Relaxed point defects in Hf3TiN4 (R-3m)

Each is one defect in a periodic cell, named by the atoms that it adds and removes. Nearby atoms may have rearranged, and its site needn't be the most stable one. Unless it was free, the lattice is the bulk crystal's, which may come from another functional.

Ge in place of one Hf atom (GeHf26N36Ti9), relaxed in r2SCAN:
72
Lattice="4.742 8.2133 0 -9.4839 0 0 -1.5807 0.9126 10.2615" pbc="T T T"
Hf -6.311 0.002 0.002
Ge 0 0 0
Hf 1.585 2.746 0
Hf -3.158 5.464 0.002
Hf 0 5.475 0.003
Hf 3.157 5.468 0
N -6.332 1.818 1.322
N -3.152 1.82 1.322
N 0 1.854 1.34
N -4.74 4.574 1.322
N -1.575 4.566 1.336
N 1.573 4.567 1.333
N -3.135 7.286 1.339
N 0 7.294 1.336
N 3.136 7.286 1.34
Hf -4.743 0.918 2.647
Hf -6.317 3.647 2.637
Hf -3.167 3.649 2.647
Hf -7.901 0.914 2.657
Hf -1.583 0.914 2.66
Hf 0 3.675 2.684
Hf -4.742 6.385 2.657
Hf -1.56 6.376 2.68
Hf 1.559 6.376 2.684
N -7.907 2.738 3.916
N -4.738 2.736 3.921
N -1.58 2.74 3.917
N -6.324 5.479 3.916
N -3.158 5.478 3.917
N -4.74 8.212 3.917
N -1.581 8.209 3.917
N 1.579 8.212 3.917
N -0.002 5.477 3.953
Ti -6.324 1.825 5.12
Ti -3.154 1.821 5.125
Ti -0.007 1.814 5.131
Ti -4.742 4.564 5.12
Ti -1.58 4.562 5.141
Ti 1.581 4.563 5.131
Ti -3.168 7.305 5.136
Ti 0.001 7.301 5.141
Ti 3.168 7.312 5.131
N -7.902 0.914 6.345
N -4.742 0.917 6.344
N -1.582 0.914 6.344
N -6.321 3.649 6.308
N -3.165 3.648 6.344
N 0.002 3.647 6.345
N -4.742 6.386 6.345
N -1.584 6.39 6.34
N 1.585 6.388 6.345
Hf -7.882 2.749 7.578
Hf -4.763 2.75 7.581
Hf -1.58 2.741 7.605
Hf -6.322 5.451 7.578
Hf -3.156 5.477 7.614
Hf -0.005 5.479 7.624
Hf -4.74 8.212 7.601
Hf -1.579 8.208 7.614
Hf 1.578 8.211 7.605
N -9.459 1.84 8.922
N -6.323 1.831 8.926
N -3.187 1.84 8.923
N -7.896 4.559 8.929
N -4.747 4.56 8.926
N -1.582 4.551 8.939
N -6.323 7.272 8.922
N -3.171 7.306 8.939
N 0.009 7.308 8.939
Hf -6.323 3.65 10.259
Hf -3.165 3.662 10.26
Hf -0.011 9.123 10.26

Ge in place of one Ti atom (GeHf27N36Ti8), relaxed in r2SCAN:
72
Lattice="4.742 8.2133 0 -9.4839 0 0 -1.5807 0.9126 10.2615" pbc="T T T"
Hf -7.909 2.728 0.007
Hf -4.742 2.738 0
Hf -6.317 5.485 0.007
Hf -3.154 5.488 0
Hf -0.013 5.483 0.004
Hf -1.588 8.201 0
N -6.311 1.826 1.323
N -3.159 1.824 1.305
N -0.014 1.825 1.327
N -1.585 4.55 1.331
N -4.737 4.552 1.323
N 1.58 4.563 1.313
N -3.164 7.302 1.341
N 0.009 7.311 1.331
N 3.154 7.313 1.327
Hf -7.903 0.93 2.625
Hf -4.724 0.924 2.638
Hf -1.598 0.923 2.638
Hf -3.162 3.629 2.638
Hf 0.009 3.656 2.65
Hf -4.757 6.379 2.625
Hf -1.566 6.38 2.618
Hf 1.58 6.377 2.65
Hf -6.332 3.656 2.655
N -7.904 2.734 3.924
N -4.735 2.733 3.91
N -1.587 2.734 3.906
N -6.319 5.478 3.924
N -3.162 5.477 3.913
N -0.004 5.478 3.923
N -4.742 8.213 3.912
N -1.582 8.213 3.913
N 1.581 8.221 3.906
Ti -3.163 1.826 5.14
Ti -6.295 1.872 5.131
Ti -0.026 1.873 5.128
Ti -4.769 4.516 5.131
Ti -1.555 4.515 5.133
Ti 1.583 4.562 5.122
Ge -3.161 7.301 5.131
Ti 0.055 7.303 5.133
Ti 3.107 7.299 5.128
N -7.903 0.911 6.348
N -4.745 0.91 6.338
N -1.576 0.91 6.339
N -3.161 3.654 6.338
N -4.74 6.389 6.348
N -1.581 6.388 6.35
N -6.33 3.655 6.352
N 0.007 3.655 6.356
N 1.58 6.38 6.356
Hf -4.733 2.732 7.606
Hf -1.59 2.732 7.612
Hf -7.903 2.759 7.624
Hf -6.34 5.465 7.624
Hf -3.162 5.458 7.637
Hf 0.018 5.465 7.624
Hf -4.757 8.222 7.644
Hf -1.566 8.223 7.637
Hf 1.581 8.224 7.612
N -9.479 1.838 8.93
N -6.328 1.836 8.939
N -3.161 1.825 8.949
N -4.754 4.562 8.939
N -1.566 4.563 8.935
N -6.332 7.29 8.93
N -3.158 7.299 8.921
N 0.007 7.288 8.935
N -7.906 4.565 8.956
Hf -3.156 3.661 10.255
Hf -6.309 9.118 10.257
Hf -0.006 9.116 10.255

Ge in place of one N atom (GeHf27N35Ti9), relaxed in r2SCAN:
72
Lattice="4.742 8.2133 0 -9.4839 0 0 -1.5807 0.9126 10.2615" pbc="T T T"
Hf -0.008 5.48 0.004
N -6.287 1.845 1.292
N -3.196 1.845 1.305
N -0.004 1.843 1.292
N -4.742 4.522 1.292
N -1.582 4.56 1.308
N 1.581 4.563 1.31
N -3.145 7.291 1.293
N 0.002 7.303 1.308
N 3.144 7.295 1.292
Hf -7.842 0.944 2.562
Hf -4.743 0.906 2.65
Hf -1.641 0.947 2.564
Hf -3.156 3.655 2.65
Hf 0.003 3.655 2.625
Hf -4.738 6.319 2.562
Hf -1.58 6.388 2.622
Hf 1.578 6.383 2.625
Hf -6.331 3.655 2.658
N -4.741 2.737 3.911
N -7.891 2.775 3.91
N -1.592 2.777 3.909
N -6.349 5.447 3.91
N -3.133 5.448 3.91
N -0.002 5.477 3.904
N -1.542 8.203 3.91
N 1.541 8.204 3.909
Ge -4.742 8.214 4.165
Ti -6.316 1.825 5.147
Ti 0.002 2.138 5.138
Ti -4.739 4.558 5.147
Ti -1.583 4.559 5.139
Ti 1.579 4.564 5.139
Ti -2.891 7.144 5.14
Ti 2.891 7.143 5.138
Ti 0.002 7.305 5.139
Ti -3.168 1.829 5.151
N -4.742 0.911 6.343
N -6.324 3.651 6.339
N -3.16 3.651 6.343
N -7.845 0.948 6.382
N -1.641 0.947 6.383
N 0 3.701 6.415
N -4.744 6.32 6.382
N -1.535 6.362 6.412
N 1.537 6.363 6.415
Hf -4.739 8.212 7.505
Hf -7.885 2.75 7.641
Hf -4.743 2.738 7.605
Hf -1.596 2.748 7.638
Hf -6.324 5.454 7.641
Hf -3.161 5.458 7.639
Hf -0.001 5.476 7.635
Hf -1.565 8.222 7.639
Hf 1.564 8.222 7.638
N -9.489 1.805 8.907
N -6.321 1.822 8.933
N -3.157 1.823 8.938
N -4.739 4.564 8.933
N -6.308 7.315 8.907
N -3.176 7.309 8.906
N -7.91 4.567 8.957
N -1.578 4.566 8.964
N -0.001 7.297 8.964
Hf -6.312 3.644 10.242
Hf -4.738 6.398 10.238
Hf -3.168 9.117 10.238
Hf -4.746 0.925 10.255
Hf -9.482 3.649 10.257
Hf -3.174 3.648 10.255
Hf -7.901 6.387 10.257
Hf -6.313 9.121 10.258
